Relaxed structures from a DFT study of Sc at the Σ7 (21-30)[0001] symmetric tilt grain boundary in hcp Ru

They can include metastable forms and reference structures, such as a clean host or a free molecule. Learned potentials proposed many of the starting structures, and made any amorphous part.

A periodic cell (Ru95Sc), relaxed in r2SCAN:
96
Lattice="10.8164 0 0 -5.4082 9.3673 0 0 0 12.787" pbc="T T T"
Sc -0.003 1.561 1.064
Ru 2.753 1.567 1.064
Ru 5.406 1.553 1.064
Ru 8.059 1.567 1.064
Ru -1.385 3.943 1.064
Ru 1.381 3.943 1.065
Ru 4.048 3.899 1.064
Ru 6.764 3.899 1.064
Ru -2.699 6.248 1.064
Ru -0.002 6.235 1.064
Ru 2.695 6.248 1.064
Ru 5.407 6.251 1.064
Ru -4.039 8.54 1.064
Ru 4.035 8.539 1.065
Ru -1.361 8.59 1.064
Ru 1.357 8.59 1.064
Ru 1.376 0.765 3.249
Ru 4.056 0.781 3.205
Ru 6.757 0.781 3.206
Ru 9.436 0.765 3.248
Ru 2.691 3.117 3.191
Ru 5.406 3.122 3.196
Ru 8.12 3.116 3.191
Ru -0.002 3.152 3.248
Ru -1.356 5.465 3.205
Ru 1.351 5.465 3.205
Ru 4.054 5.464 3.196
Ru 6.758 5.464 3.196
Ru -2.706 7.804 3.205
Ru -0.003 7.806 3.196
Ru 2.702 7.805 3.205
Ru 5.406 7.816 3.191
Ru -0.002 1.561 5.318
Ru 2.711 1.569 5.34
Ru 5.406 1.563 5.33
Ru 8.101 1.569 5.341
Ru -1.365 3.907 5.34
Ru 1.361 3.907 5.34
Ru 4.053 3.901 5.324
Ru 6.76 3.902 5.324
Ru -2.708 6.243 5.33
Ru -0.002 6.246 5.327
Ru 2.704 6.243 5.33
Ru 5.406 6.246 5.324
Ru -4.06 8.574 5.34
Ru -1.353 8.585 5.327
Ru 1.349 8.586 5.327
Ru 4.057 8.574 5.34
Ru 1.35 0.781 7.458
Ru 4.059 0.778 7.458
Ru 6.754 0.778 7.458
Ru 9.463 0.78 7.457
Ru -0.002 3.122 7.458
Ru 2.702 3.123 7.458
Ru 5.407 3.124 7.458
Ru 8.11 3.123 7.457
Ru -1.355 5.469 7.457
Ru 1.351 5.469 7.458
Ru 4.056 5.463 7.458
Ru 6.757 5.463 7.457
Ru -2.701 7.803 7.458
Ru -0.003 7.806 7.458
Ru 2.698 7.803 7.458
Ru 5.406 7.804 7.458
Ru -0.002 1.561 9.597
Ru 2.711 1.569 9.574
Ru 5.406 1.563 9.585
Ru 8.102 1.569 9.575
Ru -1.365 3.906 9.575
Ru 1.361 3.906 9.575
Ru 4.053 3.901 9.591
Ru 6.76 3.902 9.592
Ru -2.708 6.243 9.585
Ru -0.002 6.246 9.588
Ru 2.704 6.243 9.585
Ru 5.407 6.246 9.591
Ru -4.061 8.574 9.575
Ru -1.353 8.585 9.589
Ru 1.349 8.585 9.589
Ru 4.056 8.575 9.575
Ru 1.376 0.765 11.666
Ru 4.055 0.781 11.709
Ru 6.757 0.781 11.709
Ru 9.437 0.765 11.667
Ru 2.691 3.116 11.724
Ru 5.406 3.122 11.719
Ru 8.12 3.116 11.725
Ru -0.003 3.152 11.667
Ru -1.355 5.465 11.71
Ru 1.351 5.464 11.71
Ru 4.054 5.464 11.719
Ru 6.758 5.465 11.719
Ru -2.706 7.804 11.71
Ru -0.002 7.806 11.719
Ru 2.703 7.805 11.71
Ru 5.405 7.816 11.724

A periodic cell (Ru96Sc), relaxed in r2SCAN:
97
Lattice="10.8164 0 0 -5.4082 9.3673 0 0 0 12.787" pbc="T T T"
Ru 5.37 1.61 1.12
Ru 8.062 1.611 1.116
Ru 1.288 3.948 1.11
Ru -1.398 3.957 1.102
Ru 4.019 3.961 1.125
Ru 6.722 3.954 1.095
Ru -2.746 6.285 1.104
Ru -0.052 6.29 1.091
Ru 2.655 6.299 1.094
Ru 5.36 6.289 1.116
Ru -1.412 8.623 1.108
Ru 1.309 8.627 1.092
Ru 4.02 8.64 1.093
Ru 2.688 1.628 1.188
Ru -0.12 1.668 1.228
Ru -4.087 8.537 1.23
Ru 1.313 0.831 3.237
Ru 4.028 0.818 3.246
Ru 6.734 0.817 3.22
Ru -0.063 3.188 3.24
Ru 2.658 3.192 3.246
Ru 5.373 3.179 3.196
Ru 8.065 3.178 3.227
Ru -1.401 5.508 3.223
Ru 1.306 5.531 3.21
Ru 4.01 5.533 3.224
Ru 6.719 5.506 3.228
Ru -2.747 7.826 3.235
Ru -0.027 7.843 3.206
Ru 2.663 7.858 3.216
Ru 9.404 0.81 3.259
Ru 5.338 7.849 3.26
Ru -1.409 8.531 5.249
Ru 8.084 1.618 5.35
Ru 5.437 1.653 5.281
Ru 6.71 3.949 5.346
Ru 1.234 3.986 5.262
Ru 4.069 3.988 5.294
Ru -0.043 6.292 5.327
Ru 2.656 6.311 5.346
Ru 1.319 8.624 5.346
Ru -0.034 1.619 5.358
Ru 2.67 1.619 5.352
Ru -1.408 3.955 5.359
Ru -2.751 6.281 5.357
Ru 5.378 6.302 5.353
Ru -4.089 8.637 5.358
Ru 4.01 8.632 5.358
Ru 4.287 0.585 7.175
Ru 2.589 3.502 7.228
Ru 1.275 0.809 7.45
Ru 6.769 0.836 7.463
Ru 9.435 0.832 7.466
Ru -0.029 3.188 7.478
Ru 5.395 3.192 7.485
Ru 8.052 3.172 7.491
Ru -1.382 5.524 7.491
Ru 6.712 5.504 7.492
Ru 1.263 5.555 7.494
Ru 4.038 5.555 7.462
Ru -0.032 7.787 7.501
Ru -2.731 7.862 7.481
Ru 2.671 7.862 7.493
Ru 5.374 7.87 7.473
Ru 3.324 1.935 8.643
Ru -0.169 1.634 9.569
Ru 8.061 1.601 9.603
Ru -1.395 3.953 9.605
Ru 1.321 3.953 9.636
Ru 6.734 3.964 9.638
Ru -2.748 6.301 9.606
Ru -0.045 6.297 9.642
Ru 2.666 6.278 9.626
Ru 5.354 6.295 9.601
Ru -4.13 8.533 9.582
Ru 4.02 8.644 9.617
Ru -1.408 8.665 9.64
Ru 1.299 8.652 9.627
Ru 5.499 1.6 9.704
Ru 4.055 4.066 9.681
Ru 2.161 1.398 10.32
Ru -0.058 3.216 11.745
Ru -1.411 5.505 11.737
Ru -2.711 7.812 11.746
Ru 5.304 7.763 11.749
Ru 2.657 7.855 11.748
Ru 4.069 0.802 11.836
Ru 6.726 0.828 11.791
Ru 9.313 0.827 11.752
Ru 5.359 3.173 11.775
Ru 8.079 3.165 11.757
Ru 2.674 3.259 11.847
Ru 1.305 5.507 11.761
Ru 4.017 5.518 11.783
Ru 6.714 5.528 11.756
Ru -0.059 7.865 11.758
Sc 1.057 0.663 12.114

A periodic cell (Ru96), relaxed in r2SCAN:
96
Lattice="10.8164 0 0 -5.4082 9.3673 0 0 0 12.787" pbc="T T T"
Ru -0.025 1.621 1.068
Ru 2.679 1.621 1.068
Ru 5.383 1.621 1.068
Ru 8.087 1.621 1.068
Ru -1.377 3.963 1.068
Ru 1.327 3.963 1.068
Ru 4.031 3.963 1.068
Ru 6.735 3.963 1.068
Ru -2.729 6.305 1.068
Ru -0.025 6.305 1.068
Ru 2.679 6.305 1.068
Ru 5.383 6.305 1.068
Ru -4.081 8.647 1.068
Ru -1.377 8.647 1.068
Ru 1.327 8.647 1.068
Ru 4.031 8.647 1.068
Ru 1.327 0.841 3.199
Ru 4.03 0.841 3.199
Ru 6.735 0.841 3.199
Ru 9.439 0.841 3.199
Ru -0.026 3.183 3.199
Ru 2.679 3.183 3.199
Ru 5.383 3.183 3.199
Ru 8.087 3.183 3.199
Ru -1.378 5.525 3.199
Ru 1.327 5.525 3.199
Ru 4.031 5.525 3.199
Ru 6.735 5.525 3.199
Ru -2.73 7.867 3.199
Ru -0.026 7.867 3.199
Ru 2.678 7.867 3.199
Ru 5.383 7.867 3.199
Ru -0.025 1.621 5.33
Ru 2.679 1.621 5.33
Ru 5.383 1.621 5.33
Ru 8.087 1.621 5.33
Ru -1.377 3.963 5.33
Ru 1.327 3.963 5.33
Ru 4.031 3.963 5.33
Ru 6.735 3.963 5.33
Ru -2.729 6.305 5.33
Ru -0.025 6.305 5.33
Ru 2.679 6.305 5.33
Ru 5.383 6.305 5.33
Ru -4.081 8.647 5.33
Ru -1.377 8.647 5.33
Ru 1.327 8.647 5.33
Ru 4.031 8.647 5.33
Ru 1.326 0.841 7.461
Ru 4.03 0.841 7.461
Ru 6.735 0.841 7.461
Ru 9.439 0.841 7.461
Ru -0.026 3.183 7.461
Ru 2.679 3.183 7.461
Ru 5.383 3.183 7.461
Ru 8.087 3.183 7.461
Ru -1.378 5.525 7.461
Ru 1.326 5.525 7.461
Ru 4.031 5.525 7.461
Ru 6.735 5.525 7.461
Ru -2.73 7.867 7.461
Ru -0.026 7.867 7.461
Ru 2.678 7.867 7.461
Ru 5.383 7.867 7.461
Ru -0.025 1.621 9.592
Ru 2.679 1.621 9.593
Ru 5.383 1.621 9.592
Ru 8.087 1.621 9.593
Ru -1.377 3.963 9.593
Ru 1.327 3.963 9.592
Ru 4.031 3.963 9.593
Ru 6.735 3.963 9.592
Ru -2.729 6.305 9.593
Ru -0.025 6.305 9.593
Ru 2.679 6.305 9.593
Ru 5.383 6.305 9.593
Ru -4.081 8.646 9.592
Ru -1.377 8.647 9.592
Ru 1.327 8.647 9.593
Ru 4.031 8.647 9.592
Ru 1.327 0.841 11.723
Ru 4.031 0.841 11.724
Ru 6.735 0.841 11.723
Ru 9.439 0.841 11.723
Ru -0.026 3.183 11.724
Ru 2.679 3.183 11.724
Ru 5.383 3.183 11.723
Ru 8.087 3.183 11.723
Ru -1.378 5.525 11.723
Ru 1.327 5.525 11.723
Ru 4.031 5.525 11.723
Ru 6.735 5.525 11.723
Ru -2.73 7.867 11.724
Ru -0.026 7.867 11.723
Ru 2.678 7.867 11.723
Ru 5.383 7.867 11.723

A periodic cell (Ru107Sc), relaxed in r2SCAN with the first 16 atoms held:
108
Lattice="4.2623 7.1544 0 -4.2623 7.1544 0 0 0 24.4834" pbc="T T T"
Ru 1.066 2.713 0.559
Ru -1.065 4.311 0.594
Ru 1.066 9.867 0.559
Ru -1.065 11.465 0.594
Ru -3.196 7.284 0.99
Ru 1.066 7.285 0.99
Ru -1.065 8.839 1.774
Ru 3.197 8.84 1.774
Ru 1.066 2.329 22.514
Ru 1.066 9.484 22.514
Ru -1.065 6.449 23.426
Ru 3.197 6.448 23.426
Ru 1.066 4.989 23.677
Ru 1.066 12.144 23.677
Ru -1.065 8.812 23.876
Ru 3.197 8.812 23.876
Ru 1.066 4.817 2.062
Ru 1.066 11.971 2.062
Ru -1.065 6.302 2.33
Ru 3.197 6.302 2.333
Ru 1.066 2.239 3.122
Ru 1.066 9.394 3.122
Ru -1.065 3.789 3.294
Ru -1.066 10.943 3.293
Ru -3.196 6.851 3.822
Ru 1.066 6.851 3.822
Ru -1.065 8.368 4.277
Ru 3.198 8.365 4.277
Ru 1.067 4.301 4.763
Ru 1.065 11.455 4.763
Ru -1.065 5.842 5.021
Ru 3.197 5.841 5.024
Ru -3.196 8.89 5.722
Ru 1.066 8.889 5.721
Ru -1.065 3.27 5.963
Ru -1.065 10.422 5.971
Ru -3.197 6.354 6.506
Ru 1.066 6.354 6.506
Ru -1.065 7.88 6.904
Ru 3.197 7.878 6.897
Ru 1.067 3.796 7.427
Ru 1.064 10.951 7.426
Ru -1.065 5.331 7.655
Ru -1.065 12.483 7.663
Ru -3.198 8.407 8.378
Ru 1.067 8.407 8.378
Ru -1.065 2.78 8.656
Ru -1.065 9.936 8.655
Ru -3.202 5.848 9.095
Ru 1.073 5.848 9.095
Ru -1.066 7.355 9.507
Ru 3.197 7.364 9.516
Ru 1.088 3.286 10.125
Ru 1.044 10.44 10.126
Ru -1.066 4.823 10.248
Ru -1.066 12.006 10.293
Ru -3.154 7.86 11.086
Ru 1.024 7.861 11.086
Ru -1.065 2.27 11.3
Ru -1.066 9.359 11.418
Ru -3.165 5.497 11.629
Ru 1.032 5.498 11.629
Ru 1.037 2.803 12.831
Ru -1.065 4.434 12.801
Ru 1.095 9.957 12.831
Ru -1.065 11.593 12.818
Sc 3.197 7.164 12.906
Ru -1.065 7.01 13.252
Ru -3.158 5.466 14.024
Ru 1.029 5.465 14.024
Ru -1.065 9.496 14.315
Ru -1.066 2.351 14.375
Ru -3.159 7.973 14.639
Ru 1.027 7.972 14.639
Ru -1.065 4.904 15.394
Ru -1.065 12.079 15.377
Ru 1.078 3.368 15.563
Ru 1.054 10.523 15.563
Ru -1.065 7.448 16.116
Ru 3.197 7.442 16.156
Ru -3.194 5.943 16.541
Ru 1.063 5.943 16.542
Ru -1.065 2.852 17.027
Ru -1.065 10.021 17.028
Ru -3.193 8.475 17.296
Ru 1.064 8.475 17.296
Ru -1.065 5.429 17.999
Ru 3.197 5.424 17.998
Ru 1.065 3.89 18.245
Ru 1.068 11.044 18.245
Ru -1.066 7.964 18.775
Ru 3.197 7.964 18.768
Ru -3.194 6.441 19.177
Ru 1.064 6.441 19.177
Ru -1.065 3.366 19.707
Ru -1.066 10.518 19.7
Ru 1.065 1.834 19.925
Ru 1.067 8.988 19.925
Ru -1.065 5.912 20.652
Ru 3.197 5.912 20.653
Ru 1.067 4.385 20.926
Ru 1.065 11.54 20.926
Ru -1.064 8.472 21.356
Ru 3.197 8.468 21.357
Ru -3.196 6.957 21.804
Ru 1.066 6.957 21.804
Ru -1.065 3.901 22.404
Ru -1.065 11.055 22.405

A periodic cell (Ru108Sc), relaxed in r2SCAN with the first 16 atoms held:
109
Lattice="4.2623 7.1544 0 -4.2623 7.1544 0 0 0 24.4834" pbc="T T T"
Ru 1.066 2.713 0.559
Ru -1.065 4.311 0.594
Ru 1.066 9.867 0.559
Ru -1.065 11.465 0.594
Ru -3.196 7.284 0.99
Ru 1.066 7.285 0.99
Ru -1.065 8.839 1.774
Ru 3.197 8.84 1.774
Ru 1.066 2.329 22.514
Ru 1.066 9.484 22.514
Ru -1.065 6.449 23.426
Ru 3.197 6.448 23.426
Ru 1.066 4.989 23.677
Ru 1.066 12.144 23.677
Ru -1.065 8.812 23.876
Ru 3.197 8.812 23.876
Ru 1.065 4.823 2.04
Ru 1.066 11.977 2.04
Ru -1.065 6.305 2.308
Ru 3.197 6.305 2.308
Ru 1.066 2.249 3.097
Ru 1.066 9.404 3.097
Ru -1.065 3.798 3.265
Ru -1.065 10.953 3.266
Ru -3.196 6.861 3.788
Ru 1.065 6.861 3.788
Ru -1.065 8.376 4.242
Ru 3.197 8.373 4.245
Ru 1.065 4.314 4.722
Ru 1.068 11.468 4.722
Ru -1.065 5.849 4.986
Ru 3.197 5.85 4.985
Ru -3.197 8.909 5.666
Ru 1.068 8.909 5.665
Ru -1.065 3.284 5.914
Ru -1.065 10.441 5.917
Ru -3.197 6.368 6.461
Ru 1.067 6.368 6.461
Ru -1.065 7.887 6.819
Ru 3.197 7.885 6.833
Ru 1.065 3.815 7.373
Ru 1.066 10.969 7.373
Ru -1.065 5.349 7.627
Ru -1.065 12.503 7.622
Ru -3.197 8.416 8.258
Ru 1.066 8.417 8.258
Ru -1.065 2.786 8.586
Ru -1.065 9.949 8.592
Ru -3.218 5.885 9.073
Ru 1.088 5.885 9.073
Ru -1.066 7.361 9.386
Ru 3.197 7.382 9.442
Ru 1.064 3.308 10.024
Ru 1.068 10.462 10.023
Ru -1.066 4.813 10.198
Ru -1.065 12.001 10.22
Ru -3.09 7.959 10.834
Ru 0.96 7.957 10.833
Ru -1.066 2.284 11.254
Ru -1.065 9.549 11.269
Ru -3.135 5.378 11.595
Ru 1.005 5.379 11.595
Ru 0.058 0.146 12.829
Ru 1.063 2.814 12.828
Ru -1.065 4.412 12.828
Sc -1.065 7.187 12.834
Ru 2.073 7.301 12.831
Ru 1.068 9.968 12.829
Ru -1.065 11.724 12.828
Ru -3.131 5.395 14.06
Ru 1 5.394 14.06
Ru -1.065 2.306 14.404
Ru -1.065 9.574 14.393
Ru -3.091 7.989 14.82
Ru 0.96 7.991 14.82
Ru -1.066 12.041 15.439
Ru -1.065 4.853 15.463
Ru 1.064 3.345 15.641
Ru 1.068 10.499 15.64
Ru 3.197 7.424 16.213
Ru -1.065 7.406 16.267
Ru -3.218 5.928 16.58
Ru 1.088 5.928 16.581
Ru -1.065 2.832 17.075
Ru -1.065 9.996 17.069
Ru -3.196 8.463 17.391
Ru 1.066 8.462 17.392
Ru -1.065 5.413 18.037
Ru 3.197 5.413 18.042
Ru 1.065 3.876 18.286
Ru 1.067 11.03 18.286
Ru -1.065 7.946 18.83
Ru 3.197 7.942 18.816
Ru -3.196 6.43 19.215
Ru 1.066 6.43 19.215
Ru -1.065 3.354 19.745
Ru -1.065 10.511 19.743
Ru 1.064 1.823 19.967
Ru 1.067 8.977 19.966
Ru -1.065 5.902 20.683
Ru 3.197 5.903 20.683
Ru 1.065 4.383 20.956
Ru 1.067 11.537 20.956
Ru -1.065 8.46 21.386
Ru 3.197 8.457 21.383
Ru -3.195 6.953 21.828
Ru 1.065 6.953 21.828
Ru -1.065 3.894 22.421
Ru -1.065 11.049 22.42

A periodic cell (Ru108), relaxed in r2SCAN with the first 16 atoms held:
108
Lattice="4.2623 7.1544 0 -4.2623 7.1544 0 0 0 24.4834" pbc="T T T"
Ru 1.066 2.713 0.559
Ru -1.065 4.311 0.594
Ru 1.066 9.867 0.559
Ru -1.065 11.465 0.594
Ru -3.196 7.284 0.99
Ru 1.066 7.285 0.99
Ru -1.065 8.839 1.774
Ru 3.197 8.84 1.774
Ru 1.066 2.329 22.514
Ru 1.066 9.484 22.514
Ru -1.065 6.449 23.426
Ru 3.197 6.448 23.426
Ru 1.066 4.989 23.677
Ru 1.066 12.144 23.677
Ru -1.065 8.812 23.876
Ru 3.197 8.812 23.876
Ru 1.065 4.822 2.043
Ru 1.066 11.977 2.043
Ru -1.065 6.305 2.312
Ru 3.197 6.305 2.311
Ru 1.066 2.248 3.101
Ru 1.066 9.403 3.101
Ru -1.065 3.797 3.269
Ru -1.065 10.952 3.27
Ru -3.196 6.859 3.794
Ru 1.066 6.859 3.794
Ru -1.065 8.375 4.245
Ru 3.198 8.372 4.25
Ru 1.064 4.313 4.728
Ru 1.068 11.467 4.728
Ru -1.065 5.848 4.992
Ru 3.197 5.849 4.993
Ru -3.198 8.906 5.673
Ru 1.068 8.906 5.673
Ru -1.065 3.282 5.921
Ru -1.065 10.439 5.926
Ru -3.198 6.368 6.468
Ru 1.067 6.367 6.469
Ru -1.065 7.886 6.829
Ru 3.197 7.884 6.846
Ru 1.065 3.813 7.38
Ru 1.067 10.968 7.38
Ru -1.065 5.348 7.631
Ru -1.065 12.499 7.627
Ru -3.2 8.419 8.274
Ru 1.069 8.42 8.274
Ru -1.065 2.787 8.602
Ru -1.065 9.944 8.601
Ru -3.228 5.877 9.077
Ru 1.098 5.877 9.077
Ru -1.066 7.351 9.392
Ru 3.197 7.387 9.468
Ru 1.065 3.314 10.038
Ru 1.067 10.468 10.037
Ru -1.066 4.819 10.204
Ru -1.065 11.981 10.242
Ru -3.064 7.954 10.852
Ru 0.935 7.953 10.851
Ru -1.066 2.298 11.281
Ru -1.065 9.534 11.29
Ru -3.124 5.416 11.596
Ru 0.993 5.417 11.596
Ru 0.066 0.158 12.83
Ru 1.066 2.83 12.828
Ru -1.065 4.48 12.83
Ru 2.066 7.313 12.831
Ru 1.066 9.984 12.83
Ru -1.065 11.733 12.829
Ru -3.115 5.439 14.06
Ru 0.984 5.438 14.06
Ru -1.065 2.321 14.378
Ru -1.066 9.564 14.377
Ru -3.065 7.987 14.803
Ru 0.934 7.988 14.802
Ru -1.065 12.026 15.418
Ru -1.065 4.862 15.461
Ru 1.064 3.354 15.627
Ru 1.067 10.508 15.627
Ru 3.197 7.433 16.189
Ru -1.065 7.398 16.264
Ru -3.23 5.923 16.579
Ru 1.099 5.923 16.579
Ru -1.065 2.836 17.061
Ru -1.065 9.996 17.062
Ru -3.199 8.469 17.377
Ru 1.069 8.469 17.377
Ru -1.065 5.414 18.036
Ru 3.197 5.411 18.04
Ru 1.065 3.878 18.28
Ru 1.067 11.032 18.28
Ru -1.066 7.948 18.821
Ru 3.197 7.945 18.805
Ru -3.197 6.431 19.209
Ru 1.066 6.432 19.209
Ru -1.066 3.353 19.74
Ru -1.065 10.511 19.736
Ru 1.064 1.822 19.961
Ru 1.067 8.976 19.96
Ru -1.065 5.902 20.678
Ru 3.197 5.903 20.676
Ru 1.064 4.382 20.951
Ru 1.067 11.537 20.951
Ru -1.065 8.461 21.383
Ru 3.197 8.458 21.379
Ru -3.196 6.953 21.825
Ru 1.065 6.953 21.825
Ru -1.065 3.894 22.419
Ru -1.065 11.05 22.417

A periodic cell (Ru107Sc), relaxed in r2SCAN with the first 16 atoms held:
108
Lattice="4.2623 7.1544 0 -4.2623 7.1544 0 0 0 24.4834" pbc="T T T"
Ru 1.066 2.713 0.559
Ru -1.065 4.311 0.594
Ru 1.066 9.867 0.559
Ru -1.065 11.465 0.594
Ru -3.196 7.284 0.99
Ru 1.066 7.285 0.99
Ru -1.065 8.839 1.774
Ru 3.197 8.84 1.774
Ru 1.066 2.329 22.514
Ru 1.066 9.484 22.514
Ru -1.065 6.449 23.426
Ru 3.197 6.448 23.426
Ru 1.066 4.989 23.677
Ru 1.066 12.144 23.677
Ru -1.065 8.812 23.876
Ru 3.197 8.812 23.876
Ru 1.065 4.783 2.072
Ru 1.068 11.938 2.071
Ru -1.065 6.271 2.339
Ru 3.197 6.27 2.338
Ru 1.066 2.16 3.123
Ru 1.066 9.315 3.123
Ru -1.065 3.723 3.295
Ru -1.065 10.882 3.287
Ru -3.198 6.769 3.832
Ru 1.068 6.769 3.832
Ru -1.065 8.268 4.281
Ru 3.198 8.271 4.277
Ru 1.068 4.186 4.772
Ru 1.064 11.34 4.772
Ru -1.065 5.731 5.013
Ru 3.197 5.736 5.013
Ru -3.198 8.755 5.737
Ru 1.068 8.755 5.737
Ru -1.065 3.145 5.996
Ru -1.065 10.283 5.999
Ru -3.195 6.213 6.482
Ru 1.066 6.212 6.481
Ru -1.065 7.7 6.858
Ru 3.197 7.698 6.892
Ru 1.056 3.625 7.463
Ru 1.076 10.78 7.462
Ru -1.065 5.185 7.649
Ru -1.065 12.322 7.631
Ru -3.238 8.178 8.36
Ru 1.108 8.177 8.36
Ru -1.065 9.703 8.638
Ru -1.066 2.541 8.681
Ru -3.245 5.67 9.029
Ru 1.115 5.67 9.029
Ru 3.197 7.186 9.736
Sc -1.065 7.267 10.044
Ru 1.102 2.904 10.2
Ru -1.064 4.548 10.198
Ru 1.031 10.059 10.2
Ru -1.065 11.727 10.236
Ru -3.198 5.462 11.441
Ru 1.067 5.463 11.441
Ru -1.064 2.207 11.566
Ru -1.065 9.399 11.694
Ru -3.248 7.847 11.831
Ru 1.118 7.848 11.83
Ru -1.065 4.692 12.751
Ru -1.065 11.824 12.782
Ru 1.048 3.148 12.893
Ru 1.085 10.303 12.893
Ru -1.066 7.219 13.451
Ru 3.197 7.2 13.467
Ru -3.191 5.672 13.951
Ru 1.061 5.672 13.951
Ru -1.065 2.595 14.345
Ru -1.065 9.749 14.349
Ru -3.196 8.225 14.613
Ru 1.067 8.225 14.613
Ru -1.065 5.116 15.357
Ru -1.065 12.276 15.361
Ru 1.065 3.586 15.59
Ru 1.067 10.74 15.59
Ru -1.065 7.661 16.102
Ru 3.197 7.663 16.099
Ru -3.194 6.123 16.511
Ru 1.065 6.123 16.511
Ru -1.065 3.022 17.044
Ru -1.065 10.178 17.052
Ru -3.196 8.64 17.308
Ru 1.066 8.64 17.308
Ru -1.065 5.571 17.98
Ru 3.197 5.571 17.981
Ru 1.065 4.037 18.243
Ru 1.067 11.191 18.243
Ru -1.065 8.088 18.771
Ru 3.197 8.089 18.772
Ru -3.196 6.553 19.181
Ru 1.066 6.553 19.182
Ru -1.065 3.476 19.695
Ru -1.065 10.632 19.695
Ru 1.066 1.946 19.919
Ru 1.066 9.101 19.919
Ru -1.065 5.983 20.659
Ru 3.197 5.982 20.659
Ru 1.066 4.452 20.94
Ru 1.066 11.606 20.94
Ru -1.065 8.542 21.342
Ru 3.197 8.542 21.341
Ru -3.196 7.007 21.806
Ru 1.067 7.007 21.806
Ru -1.065 3.923 22.407
Ru -1.065 11.077 22.408

A periodic cell (Ru107Sc), relaxed in r2SCAN with the first 16 atoms held:
108
Lattice="4.2623 7.1544 0 -4.2623 7.1544 0 0 0 24.4834" pbc="T T T"
Ru 1.066 2.713 0.559
Ru -1.065 4.311 0.594
Ru 1.066 9.867 0.559
Ru -1.065 11.465 0.594
Ru -3.196 7.284 0.99
Ru 1.066 7.285 0.99
Ru -1.065 8.839 1.774
Ru 3.197 8.84 1.774
Ru 1.066 2.329 22.514
Ru 1.066 9.484 22.514
Ru -1.065 6.449 23.426
Ru 3.197 6.448 23.426
Ru 1.066 4.989 23.677
Ru 1.066 12.144 23.677
Ru -1.065 8.812 23.876
Ru 3.197 8.812 23.876
Ru 1.067 4.806 2.071
Ru 1.066 11.961 2.07
Ru -1.064 6.295 2.34
Ru 3.196 6.294 2.34
Ru 1.066 2.218 3.13
Ru 1.066 9.373 3.126
Ru -1.065 3.769 3.3
Ru -1.065 10.923 3.3
Ru -3.196 6.83 3.829
Ru 1.067 6.83 3.835
Ru -1.064 8.344 4.285
Ru 3.197 8.344 4.285
Ru 1.067 4.272 4.769
Ru 1.067 11.425 4.769
Ru -1.064 5.812 5.029
Ru 3.198 5.812 5.029
Ru -3.196 8.851 5.741
Ru 1.067 8.852 5.74
Ru -1.066 3.235 5.983
Ru -1.063 10.39 5.983
Ru -3.196 6.316 6.511
Ru 1.066 6.316 6.515
Ru -1.065 7.828 6.92
Ru 3.198 7.828 6.919
Ru 1.067 3.759 7.441
Ru 1.066 10.914 7.447
Ru -1.069 5.29 7.668
Ru -1.059 12.444 7.668
Ru -3.196 8.353 8.383
Ru 1.067 8.356 8.39
Ru -1.057 2.714 8.671
Ru -1.072 9.868 8.671
Ru -3.195 5.826 9.11
Ru 1.067 5.776 9.102
Ru -1.023 7.325 9.598
Ru 3.156 7.325 9.598
Ru 1.067 3.242 10.123
Ru 1.067 10.346 10.11
Ru -1.056 4.76 10.249
Ru -1.073 11.915 10.249
Ru 1.067 7.937 11.257
Ru -1.106 2.262 11.432
Sc -3.194 7.844 11.442
Ru -1.022 9.416 11.432
Ru 1.066 5.51 11.616
Ru 1.067 12.5 11.581
Ru -1.059 4.513 12.823
Ru -1.069 11.668 12.823
Ru 1.067 3.002 12.892
Ru 1.067 10.068 12.857
Ru -0.957 7.079 13.196
Ru 3.089 7.08 13.191
Ru 1.067 5.501 14.023
Ru -3.196 5.58 13.98
Ru -1.056 2.397 14.314
Ru -1.072 9.552 14.314
Ru -3.196 8.062 14.571
Ru 1.066 8.075 14.598
Ru -1.076 4.968 15.379
Ru -1.053 12.123 15.38
Ru 1.066 10.59 15.546
Ru 1.066 3.424 15.572
Ru -1.066 7.507 16.077
Ru 3.2 7.507 16.078
Ru -3.195 5.99 16.534
Ru 1.067 5.988 16.529
Ru -1.067 2.904 17.021
Ru -1.061 10.058 17.021
Ru -3.196 8.517 17.283
Ru 1.067 8.516 17.275
Ru -1.064 5.464 17.988
Ru 3.197 5.465 17.988
Ru 1.067 3.932 18.239
Ru 1.067 11.086 18.235
Ru -1.064 7.996 18.757
Ru 3.196 7.995 18.757
Ru -3.196 6.469 19.17
Ru 1.066 6.473 19.171
Ru -1.066 3.392 19.69
Ru -1.064 10.546 19.69
Ru 1.066 1.859 19.91
Ru 1.067 9.017 19.912
Ru -1.065 5.93 20.647
Ru 3.197 5.93 20.647
Ru 1.066 4.401 20.923
Ru 1.066 11.556 20.923
Ru -1.065 8.491 21.346
Ru 3.198 8.491 21.346
Ru -3.196 6.971 21.799
Ru 1.066 6.971 21.799
Ru -1.065 3.907 22.403
Ru -1.065 11.061 22.403
